Relaxed crystal structures

AgCdAlTe3 (Cm), relaxed in HSEsol:
{"group": "Cm", "cell": {"a": 14.744, "b": 4.408, "c": 6.389, "beta": 115.64}, "sites": [["Ag", "2a", 0, 0, 0], ["Cd", "2a", 0.3289, 0, 0.3257], ["Al", "2a", 0.66, 0, 0.642], ["Te", "2a", 0.1609, 0, 0.884], ["Te", "2a", 0.5018, 0, 0.2553], ["Te", "2a", 0.8248, 0, 0.589]]}

AgCdAlTe3 (C2221), relaxed in HSEsol:
{"group": "C222_1", "cell": {"a": 18.489, "b": 6.409, "c": 6.297}, "sites": [["Ag", "4a", 0.0813, 0, 0], ["Al", "4a", 0.4203, 0, 0], ["Cd", "4a", 0.7448, 0, 0], ["Te", "4b", 0, 0.7331, 0.25], ["Te", "8c", 0.1603, 0.2544, 0.2685]]}

CdAlSbTe (Pmn21), relaxed in HSEsol:
{"group": "Pmn2_1", "cell": {"a": 4.41, "b": 8.911, "c": 6.319}, "sites": [["Al", "2a", 0, 0.1158, 0], ["Sb", "2a", 0, 0.8864, 0.7344], ["Cd", "2a", 0, 0.6453, 1.0069], ["Te", "2a", 0, 0.3694, 0.7825]]}

CuCdAlTe3 (Cm), relaxed in HSEsol:
{"group": "Cm", "cell": {"a": 14.388, "b": 4.329, "c": 6.181, "beta": 115.32}, "sites": [["Cu", "2a", 0, 0, 0], ["Cd", "2a", 0.3325, 0, 0.3175], ["Al", "2a", 0.6598, 0, 0.6342], ["Te", "2a", 0.1525, 0, 0.8807], ["Te", "2a", 0.5042, 0, 0.2219], ["Te", "2a", 0.8341, 0, 0.6034]]}

CdZnTe2 (I-42d), relaxed in HSEsol:
{"group": "I-42d", "cell": {"a": 6.288, "c": 12.458}, "sites": [["Cd", "4a", 0, 0, 0], ["Zn", "4b", 0, 0, 0.5], ["Te", "8d", 0.2727, 0.25, 0.125]]}

CuCdAlTe3 (C2221), relaxed in HSEsol:
{"group": "C222_1", "cell": {"a": 18.481, "b": 6.153, "c": 6.123}, "sites": [["Cu", "4a", 0.0778, 0, 0], ["Al", "4a", 0.4212, 0, 0], ["Cd", "4a", 0.7475, 0, 0], ["Te", "4b", 0, 0.7554, 0.25], ["Te", "8c", 0.1558, 0.2435, 0.2509]]}
